Relaxed structures: P63/mmc Lu(10-10) on F-43m ZnS(100)

3 cells of Lu(10-10) on 4 of ZnS(100), with [0001] along [001]; the film is strained by +2.3% and −1.7% in the plane and −0.5% along its normal. The learned potential PET-MAD placed the film on the substrate, for up to three pairs of terminations. DFT then relaxed up to 6 Å on each side of the interface, with the rest of the substrate held and the rest of the film rigid, and the same atoms of each slab alone.

The interface (Lu24S28Zn28), relaxed in r2SCAN+rVV10:
80
Lattice="3.7975 3.7975 0 -7.595 7.595 0 0 0 43.2" pbc="T T F"
S -0.005 1.899 6.864
S -3.802 5.696 6.864
Zn -0.004 0.452 8.473
Zn -0.002 3.349 8.472
Zn -3.801 4.25 8.473
Zn -3.8 7.146 8.472
S -1.902 3.8 9.735
S 1.893 3.801 9.736
S -5.699 7.598 9.735
S -1.905 7.598 9.736
Zn -1.876 5.699 11.089
Zn 1.87 5.699 11.091
Zn -5.673 9.497 11.089
Zn -1.927 9.497 11.091
S -0.003 1.899 12.417
S -3.8 5.696 12.417
S -0.003 5.697 12.446
S -3.8 9.494 12.446
Zn 0 0 13.772
Zn -3.798 3.798 13.772
Zn 0 3.798 13.772
Zn -3.798 7.595 13.772
S -1.899 3.797 15.114
S 1.899 3.797 15.114
S -5.696 7.595 15.114
S -1.899 7.595 15.114
Zn -1.899 1.899 16.457
Zn 1.899 1.899 16.457
Zn -5.696 5.696 16.457
Zn -1.899 5.696 16.457
S 0 1.899 17.8
S -3.798 5.696 17.8
S 0 5.696 17.8
S -3.798 9.494 17.8
Zn 0 0 19.142
Zn -3.798 3.798 19.142
Zn 0 3.798 19.142
Zn -3.798 7.595 19.142
S -1.88 3.703 20.463
S 1.899 3.796 20.542
S -1.899 7.596 20.473
S -5.715 7.69 20.463
Zn -1.729 5.604 21.722
Zn -2.07 9.588 21.724
Zn 1.898 1.909 21.944
Zn 1.9 5.684 21.941
S -3.798 5.699 22.745
S -0.001 1.899 23.283
S -0.02 5.642 23.307
S -3.777 9.545 23.311
Zn -3.097 7.32 24.127
Zn -0.692 7.862 24.114
Zn 0.375 3.619 24.848
Zn 3.416 3.976 24.843
S -2.584 4.267 25.723
S -5.019 7.131 25.721
Lu -0.601 6.117 26.297
Lu -3.206 9.082 26.295
Lu 1.896 3.802 27.294
Lu -3.801 5.702 27.591
Lu -1.26 3.145 27.686
Lu -6.341 8.257 27.684
Lu -1.902 7.6 29.546
Lu 0.487 5.209 29.686
Lu -4.292 9.989 29.686
Lu -0.003 1.903 30.548
Lu -2.564 4.462 30.636
Lu -5.038 6.939 30.636
Lu 1.895 3.802 32.672
Lu -0.637 6.334 32.672
Lu -3.168 8.865 32.672
Lu -1.266 3.17 33.634
Lu -3.798 5.702 33.634
Lu -6.329 8.233 33.634
Lu 0.637 5.07 35.518
Lu -1.894 7.601 35.518
Lu -4.426 10.133 35.518
Lu 0.004 1.907 36.488
Lu -2.527 4.439 36.488
Lu -5.059 6.97 36.488

The strained slab of P63/mmc Lu(10-10) alone (Lu24), relaxed in r2SCAN+rVV10:
24
Lattice="3.7975 3.7975 0 -7.595 7.595 0 0 0 23.04" pbc="T T F"
Lu 1.897 3.8 6.546
Lu -0.635 6.332 6.546
Lu -3.166 8.863 6.546
Lu -1.267 3.167 7.603
Lu -3.799 5.699 7.603
Lu -6.331 8.23 7.603
Lu 0.631 5.066 9.425
Lu -1.901 7.598 9.425
Lu -4.432 10.129 9.425
Lu -0.002 1.901 10.456
Lu -2.533 4.433 10.456
Lu -5.065 6.964 10.456
Lu 1.896 3.801 12.528
Lu -0.636 6.332 12.528
Lu -3.168 8.864 12.528
Lu -1.265 3.169 13.49
Lu -3.797 5.7 13.49
Lu -6.329 8.232 13.49
Lu 0.638 5.068 15.374
Lu -1.894 7.6 15.374
Lu -4.425 10.132 15.374
Lu 0.005 1.906 16.344
Lu -2.526 4.437 16.344
Lu -5.058 6.969 16.344

The interface (Lu24S28Zn28), relaxed in r2SCAN+rVV10:
80
Lattice="3.7975 3.7975 0 -7.595 7.595 0 0 0 43.2" pbc="T T F"
Zn 1.893 1.901 7.389
Zn -1.904 5.698 7.389
S -0.215 1.901 7.59
S -4.012 5.699 7.59
S 0.205 5.699 7.585
S -3.593 9.496 7.585
Zn -0.002 0.001 8.976
Zn -3.799 3.799 8.976
Zn -0.002 3.801 8.976
Zn -3.8 7.598 8.976
S -1.901 3.815 10.328
S 1.896 3.783 10.327
S -5.698 7.613 10.328
S -1.901 7.58 10.327
Zn -1.898 1.899 11.666
Zn 1.899 1.901 11.688
Zn -5.696 5.696 11.666
Zn -1.898 5.698 11.688
S 0 1.899 13.01
S -3.798 5.696 13.01
S 0 5.696 13.01
S -3.798 9.494 13.01
Zn 0 0 14.353
Zn -3.798 3.798 14.353
Zn 0 3.798 14.353
Zn -3.798 7.595 14.353
S -1.899 3.797 15.695
S 1.899 3.797 15.695
S -5.696 7.595 15.695
S -1.899 7.595 15.695
Zn -1.899 1.899 17.038
Zn 1.899 1.899 17.038
Zn -5.696 5.696 17.038
Zn -1.899 5.696 17.038
S 0 1.899 18.381
S -3.798 5.696 18.381
S 0 5.696 18.381
S -3.798 9.494 18.381
Zn 0.046 3.797 19.711
Zn -7.585 7.594 19.735
Zn -3.84 7.597 19.71
Zn -0.001 7.593 19.722
S -1.86 3.785 21.011
S -1.94 7.609 21.016
S 1.921 3.748 21.098
S -5.702 7.636 21.111
Zn -1.915 5.696 22.317
Zn -1.844 1.886 22.353
Zn -1.916 9.496 22.372
Zn -5.694 9.495 22.545
S 0.016 5.904 23.591
S -3.801 5.455 23.651
S -0.052 1.89 23.877
S -3.728 9.536 23.886
Zn -0.362 4.049 24.888
Zn -3.722 7.381 24.927
Lu 3.726 3.82 25.877
Lu 1.151 6.311 25.993
Lu -1.412 8.948 25.98
Lu -2.03 5.722 27.073
Lu 0.512 3.161 27.337
Lu -4.542 8.279 27.362
Lu -0.126 7.619 28.975
Lu 2.417 5.07 29.073
Lu -2.648 10.162 29.091
Lu -0.768 4.464 30.085
Lu -3.264 6.967 30.104
Lu 1.775 1.927 30.165
Lu 3.679 3.82 32.146
Lu 1.148 6.351 32.146
Lu -1.384 8.883 32.146
Lu 0.518 3.188 33.109
Lu -2.013 5.719 33.109
Lu -4.545 8.251 33.109
Lu 2.422 5.087 34.992
Lu -0.11 7.619 34.992
Lu -2.642 10.151 34.992
Lu 1.789 1.925 35.962
Lu -0.743 4.456 35.962
Lu -3.275 6.988 35.962
